Relaxed structures: CoPbO6At

One point defect at a time was put into CoPbO6At: O vacancy; H interstitial; F interstitial. The perfect cell has 27 atoms. Its lattice was held, and the atoms relaxed.

CoPbO6At (P312), relaxed in r2SCAN+rVV10:
{"group": "P312", "cell": {"a": 5.165, "c": 5.361}, "sites": [["At", "1f", "2/3", "1/3", 0.5], ["Co", "1d", "1/3", "2/3", 0.5], ["O", "6l", 0.022, 0.3838, 0.7034], ["Pb", "1a", 0, 0, 0]]}

A neutral H interstitial in CoPbO6At (P312), 27-atom cell, spin-polarized, relaxed in r2SCAN:
{"group": "R32", "cell": {"a": 8.964, "c": 16.253}, "sites": [["At", "3b", 0, 0, 0.5], ["At", "6c", 0, 0, 0.1679], ["Co", "9e", 0, 0.6675, 0.5], ["H", "3a", 0, 0, 0], ["O", "18f", 0.0838, 0.8647, 0.4326], ["O", "18f", 0.0838, 0.8632, 0.7655], ["O", "18f", 0.0881, 0.8656, 0.1015], ["Pb", "9d", 0, 0.334, 0]]}

A neutral H interstitial in CoPbO6At (P312), 27-atom cell, spin-polarized, relaxed in r2SCAN+rVV10:
{"group": "R32", "cell": {"a": 8.946, "c": 16.084}, "sites": [["At", "3b", 0, 0, 0.5], ["At", "6c", 0, 0, 0.1679], ["Co", "9e", 0, 0.6675, 0.5], ["H", "3a", 0, 0, 0], ["O", "18f", 0.0838, 0.8647, 0.4318], ["O", "18f", 0.0842, 0.8632, 0.7648], ["O", "18f", 0.0887, 0.8659, 0.101], ["Pb", "9d", 0, 0.3341, 0]]}

A neutral F interstitial in CoPbO6At (P312), 27-atom cell, spin-polarized, relaxed in r2SCAN:
{"group": "R32", "cell": {"a": 8.964, "c": 16.253}, "sites": [["At", "3b", 0, 0, 0.5], ["At", "6c", 0, 0, 0.1604], ["Co", "9e", 0, 0.6701, 0.5], ["F", "3a", 0, 0, 0], ["O", "18f", 0.0812, 0.8622, 0.768], ["O", "18f", 0.0824, 0.8665, 0.4315], ["O", "18f", 0.0956, 0.5663, 0.7717], ["Pb", "9d", 0, 0.324, 0]]}

A neutral F interstitial in CoPbO6At (P312), 27-atom cell, spin-polarized, relaxed in PBEsol:
{"group": "R32", "cell": {"a": 9.041, "c": 15.711}, "sites": [["At", "3b", 0, 0, 0.5], ["At", "6c", 0, 0, 0.1552], ["Co", "9e", 0, 0.6702, 0.5], ["F", "3a", 0, 0, 0], ["O", "18f", 0.0807, 0.8615, 0.7677], ["O", "18f", 0.0829, 0.8638, 0.4294], ["O", "18f", 0.0893, 0.566, 0.7684], ["Pb", "9d", 0, 0.3339, 0]]}

A neutral F interstitial in CoPbO6At (P312), 27-atom cell, spin-polarized, relaxed in r2SCAN+rVV10:
{"group": "R32", "cell": {"a": 8.946, "c": 16.084}, "sites": [["At", "3b", 0, 0, 0.5], ["At", "6c", 0, 0, 0.1598], ["Co", "9e", 0, 0.6702, 0.5], ["F", "3a", 0, 0, 0], ["O", "18f", 0.0812, 0.8621, 0.7673], ["O", "18f", 0.0823, 0.8663, 0.4307], ["O", "18f", 0.0946, 0.5652, 0.7713], ["Pb", "9d", 0, 0.3262, 0]]}
